Relaxed structures from a DFT study of H on O's site in a stack of orthorhombic Hf0.5Zr0.5O2 between TiN(111) electrodes with 5.6 more O per nm²

They can include metastable forms and reference structures, such as a clean host or a free molecule. Learned potentials proposed many of the starting structures, and made any amorphous part.

A periodic cell (HHf36N60O161Ti80Zr36, net moment 0.8 μB), relaxed in HSE06:
374
Lattice="15.1531 0 0 0 10.5307 0 -0.4786 1.3889 25.1728" pbc="T T T"
Ti 10.682 2.445 0.03
Ti 9.216 5.052 0.046
Ti 10.781 7.754 0.027
Ti 12.263 10.417 0.026
Ti 7.688 2.403 0.079
Ti 1.722 2.493 0.088
Ti 3.229 5.052 0.076
Ti 12.317 5.175 0.07
Ti 7.708 7.687 0.056
Ti 1.702 7.773 0.089
Ti 3.203 10.31 0.063
Ti 9.241 10.334 0.07
N 1.681 0.724 1.131
N 10.755 0.737 1.144
N 4.719 0.753 1.132
N 13.773 0.836 1.091
N 0.198 3.433 1.101
N 6.199 3.401 1.127
N 12.255 3.429 1.052
N 1.679 5.995 1.12
N 4.716 6.034 1.146
N 10.775 5.978 1.096
N 0.141 8.683 1.087
N 6.21 8.668 1.124
N 12.294 8.685 1.095
N 7.753 0.714 1.171
N 9.192 3.325 1.182
N 3.193 3.378 1.206
N 7.761 5.983 1.155
N 13.784 6.064 1.181
N 3.17 8.642 1.198
N 9.227 8.595 1.155
Ti 0.162 1.649 2.297
Ti 6.266 1.595 2.337
Ti 9.254 1.621 2.306
Ti 3.185 1.664 2.281
Ti 12.276 1.702 2.264
Ti 1.706 4.309 2.322
Ti 7.682 4.305 2.319
Ti 10.734 4.281 2.27
Ti 13.83 4.294 2.255
Ti 0.15 6.91 2.309
Ti 6.274 6.869 2.323
Ti 9.261 6.888 2.294
Ti 3.226 6.951 2.298
Ti 12.283 6.966 2.281
Ti 4.678 9.448 2.349
Ti 1.72 9.575 2.337
Ti 7.696 9.575 2.331
Ti 10.754 9.562 2.272
Ti 13.807 9.572 2.253
Ti 4.701 4.19 2.373
N 1.676 2.532 3.536
N 10.765 2.506 3.537
N 13.791 2.545 3.513
N 0.165 5.162 3.532
N 12.278 5.164 3.519
N 1.668 7.794 3.532
N 10.771 7.774 3.532
N 13.793 7.811 3.523
N 0.161 10.427 3.526
N 12.289 10.438 3.514
N 4.713 2.506 3.572
N 7.726 2.49 3.569
N 3.197 5.149 3.559
N 6.204 5.12 3.574
N 9.22 5.131 3.56
N 4.715 7.774 3.579
N 7.732 7.757 3.563
N 3.195 10.413 3.558
N 6.205 10.383 3.571
N 9.227 10.391 3.562
Ti 10.758 0.735 4.793
Ti 1.635 0.77 4.801
Ti 4.681 0.764 4.769
Ti 13.804 0.764 4.772
Ti 0.136 3.403 4.779
Ti 3.19 3.364 4.844
Ti 9.286 3.38 4.782
Ti 12.298 3.394 4.773
Ti 1.643 6.032 4.802
Ti 4.682 6.025 4.766
Ti 10.755 5.995 4.785
Ti 13.807 6.026 4.784
Ti 3.182 8.628 4.846
Ti 6.245 8.619 4.845
Ti 9.28 8.633 4.774
Ti 0.125 8.677 4.785
Ti 12.302 8.661 4.78
Ti 7.704 0.702 4.856
Ti 6.249 3.352 4.852
Ti 7.699 5.969 4.85
N 3.175 1.661 5.925
N 12.267 1.685 5.932
N 1.672 4.315 5.947
N 10.77 4.299 5.9
N 13.781 4.303 5.943
N 3.184 6.926 5.931
N 12.269 6.949 5.931
N 10.768 9.57 5.899
N 13.775 9.573 5.947
N 6.184 1.578 6.014
N 9.252 1.624 5.967
N 0.158 1.675 5.95
N 7.766 4.218 6.012
N 4.704 4.266 5.985
N 6.185 6.839 6.011
N 0.164 6.945 5.951
N 9.25 6.881 5.96
N 4.701 9.533 5.978
N 7.769 9.486 6.003
N 1.671 9.583 5.952
Ti 1.712 2.567 7.012
Ti 10.755 2.593 7.014
Ti 13.797 2.559 7.03
Ti 0.15 5.19 7.046
Ti 3.186 5.221 7.025
Ti 12.224 5.192 6.98
Ti 1.713 7.83 7.015
Ti 13.803 7.824 7.039
Ti 10.752 7.859 6.996
Ti 0.147 10.454 7.047
Ti 3.194 10.491 7.027
Ti 12.232 10.462 6.997
Ti 7.729 2.442 7.078
Ti 4.676 2.492 7.115
Ti 6.203 5.05 7.121
Ti 9.275 5.129 7.096
Ti 7.731 7.721 7.07
Ti 4.691 7.764 7.111
Ti 6.204 10.316 7.116
Ti 9.272 10.395 7.095
O 10.76 6.105 8.244
O 10.757 0.841 8.273
O 1.621 0.861 8.313
O 3.183 3.481 8.277
O 12.328 3.504 8.28
O 1.635 6.119 8.313
O 3.183 8.746 8.276
O 12.311 8.752 8.297
O 9.341 8.523 8.446
O 4.566 0.616 8.527
O 7.567 0.564 8.492
O 13.973 0.749 8.524
O 6.374 3.183 8.504
O 9.356 3.243 8.499
O -0.044 3.38 8.521
O 7.557 5.816 8.497
O 4.569 5.877 8.525
O 13.994 6.014 8.519
O 6.366 8.454 8.493
O -0.041 8.65 8.521
Hf 0.475 1.744 9.791
Hf 13.466 4.362 9.774
Hf 0.494 7.014 9.785
Hf 13.451 9.639 9.797
Hf 5.87 1.522 9.9
Hf 8.061 4.145 9.882
Hf 5.875 6.785 9.895
Hf 8.055 9.417 9.856
Hf 3.318 4.546 10.037
Hf 10.656 7.157 10.002
Hf 3.321 9.805 10.041
Hf 10.604 1.856 10.053
O 12.097 5.744 10.64
O 1.846 3.149 10.66
O 1.863 8.411 10.667
O 12.053 10.989 10.694
O 4.623 3.115 10.804
O 12.023 3.184 10.825
O 9.315 5.727 10.768
O 4.636 8.377 10.808
O 12.056 8.444 10.837
O 9.274 10.992 10.826
O 1.915 0.601 10.866
O 7.266 2.508 10.906
O 6.659 5.135 10.885
O 1.926 5.87 10.869
O 7.297 7.762 10.868
O 6.634 10.381 10.861
O 14.511 3.15 11.138
O 14.592 5.784 11.12
O 14.54 8.425 11.133
O 9.525 8.533 11.12
O 14.57 11.048 11.128
O 9.498 3.27 11.236
O 4.435 0.662 11.27
O 4.446 5.921 11.262
Zr 3.08 2.116 12.11
Zr 10.856 4.733 12.072
Zr 3.105 7.381 12.124
Zr 13.027 1.886 12.163
Zr 0.914 4.545 12.175
Zr 13.087 7.163 12.152
Zr 0.918 9.809 12.18
Zr 10.793 9.935 12.172
Zr 8.518 6.994 12.402
Zr 8.474 1.718 12.462
Zr 5.461 4.357 12.452
Zr 5.442 9.63 12.459
O 6.902 3.116 13.436
O 11.859 3.22 13.39
O 7.059 5.733 13.392
O 12.295 5.696 13.4
O 2.105 5.852 13.438
O 6.901 8.367 13.366
O 11.971 8.488 13.37
O 6.997 11.01 13.387
O 12.263 10.965 13.449
O 2.097 11.119 13.445
O 1.657 3.075 13.454
O 1.671 8.342 13.456
O 4.337 2.704 13.686
O 9.598 5.409 13.664
O 4.354 7.972 13.711
O 9.517 8.176 13.732
O 9.548 10.679 13.727
O 14.183 2.442 13.885
O -0.238 5.087 13.875
O 14.223 7.713 13.899
O -0.239 10.365 13.875
O 9.285 2.724 14.042
O 4.705 5.287 14.095
O 4.669 10.538 14.122
Hf 10.905 1.633 14.634
Hf 10.936 6.916 14.574
Hf 0.705 1.58 14.717
Hf 5.851 1.635 14.719
Hf 13.243 4.207 14.672
Hf 3.031 4.268 14.67
Hf 8.085 4.293 14.714
Hf 0.72 6.838 14.715
Hf 5.928 6.921 14.737
Hf 8.076 9.422 14.722
Hf 3.009 9.52 14.707
Hf 13.259 9.49 14.691
H 8.054 7.356 15.097
O 11.858 2.999 15.915
O 12.2 5.632 15.876
O 11.852 8.264 15.896
O 12.181 10.884 15.942
O 7.162 10.966 15.944
O 1.747 2.968 15.97
O 6.789 3.035 15.976
O 2.067 5.596 15.977
O 7.053 5.603 16.012
O 1.728 8.225 15.977
O 6.545 8.464 16.044
O 2.045 10.878 15.986
O 9.824 6.361 16.315
O 9.827 1.122 16.406
O 4.098 3.735 16.415
O 14.24 3.691 16.441
O 9.136 9.037 16.442
O 14.826 1.05 16.46
O 4.766 1.175 16.503
O 9.143 3.775 16.461
O -0.309 6.318 16.455
O 4.756 6.436 16.504
O 14.245 8.971 16.451
O 4.011 9.058 16.506
Zr 8.139 7.264 17.123
Zr 8.178 1.994 17.227
Zr 13.186 1.964 17.227
Zr 10.816 4.643 17.172
Zr 13.197 7.243 17.195
Zr 10.801 9.896 17.231
Zr 3.098 1.998 17.293
Zr 0.71 4.6 17.271
Zr 5.704 4.616 17.292
Zr 3.122 7.267 17.291
Zr 0.708 9.869 17.305
Zr 5.721 9.946 17.259
O 12.167 5.908 18.432
O 11.82 3.266 18.466
O 7.128 5.938 18.508
O 11.842 8.533 18.453
O 7.117 11.196 18.513
O 12.162 11.169 18.531
O 1.742 3.299 18.577
O 6.79 3.303 18.564
O 2.06 5.922 18.574
O 1.74 8.567 18.601
O 6.767 8.568 18.567
O 2.053 11.205 18.58
O 14.234 2.577 18.943
O 9.786 5.221 18.897
O 9.192 7.871 18.904
O 14.231 7.876 18.937
O 4.132 2.641 19.021
O 9.169 2.586 18.98
O -0.335 5.233 18.978
O 4.697 5.25 19.005
O 4.121 7.885 19.049
O -0.324 10.491 19.033
O 4.701 10.528 19.025
O 9.777 10.492 18.963
Hf 13.134 4.318 19.718
Hf 10.835 6.953 19.714
Hf 0.684 1.706 19.824
Hf 5.802 1.71 19.777
Hf 10.818 1.709 19.77
Hf 8.184 4.344 19.785
Hf 0.677 6.961 19.783
Hf 5.814 6.968 19.758
Hf 3.11 9.594 19.844
Hf 8.146 9.559 19.775
Hf 13.149 9.555 19.766
Hf 3.064 4.343 19.853
O 11.828 3.023 21.043
O 12.143 5.649 20.958
O 11.792 8.302 21.011
O 7.081 5.628 21.071
O 7.092 10.903 21.075
O 12.182 10.975 21.144
O 1.703 3.023 21.168
O 6.764 3.031 21.173
O 2.051 5.681 21.188
O 1.676 8.299 21.203
O 6.789 8.267 21.178
O 2.101 10.921 21.18
O 9.68 6.295 21.322
O 14.198 3.667 21.364
O 4.723 6.336 21.422
O -0.378 6.378 21.42
O 14.147 8.997 21.436
O 4.739 11.619 21.447
O 9.722 11.571 21.42
O 9.211 3.666 21.453
O 9.191 8.92 21.461
O -0.321 11.583 21.534
O 4.11 3.693 21.556
O 4.118 8.936 21.569
Zr 8.178 1.973 22.237
Zr 10.795 9.859 22.216
Zr 3.14 1.986 22.258
Zr 13.253 2.096 22.33
Zr 10.821 4.723 22.307
Zr 3.148 7.187 22.291
Zr 8.178 7.162 22.267
Zr 0.581 9.837 22.272
Zr 5.682 4.737 22.403
Zr 0.426 4.755 22.387
Zr 5.68 9.992 22.413
Zr 13.215 7.29 22.514
O 11.677 6.318 23.349
O 14.048 5.531 23.622
O 11.913 8.872 23.64
O 11.866 3.222 23.726
O 7.012 5.87 23.729
O -0.268 3.072 23.846
O -0.213 8.413 23.817
O 7.136 11.043 23.772
O 5.748 3.217 23.89
O 9.596 5.254 23.852
O 4.231 5.706 23.85
O 5.739 8.492 23.905
O 1.245 10.871 23.942
O 4.236 10.947 23.861
O 13.343 11.231 23.897
O 8.662 2.814 24.015
O 2.753 2.934 24.015
O 1.448 5.643 23.952
O 8.724 8.149 23.985
O 2.746 8.227 24.007
O 10.229 10.874 23.984
Ti 13.387 3.995 25.077
Ti -0.37 6.637 25.109
Ti 5.717 6.643 25.139
Ti 13.314 9.12 25.082
Ti -0.313 11.867 25.137
Ti 5.738 11.893 25.134
Ti 4.199 3.991 25.163
Ti 4.18 9.257 25.166
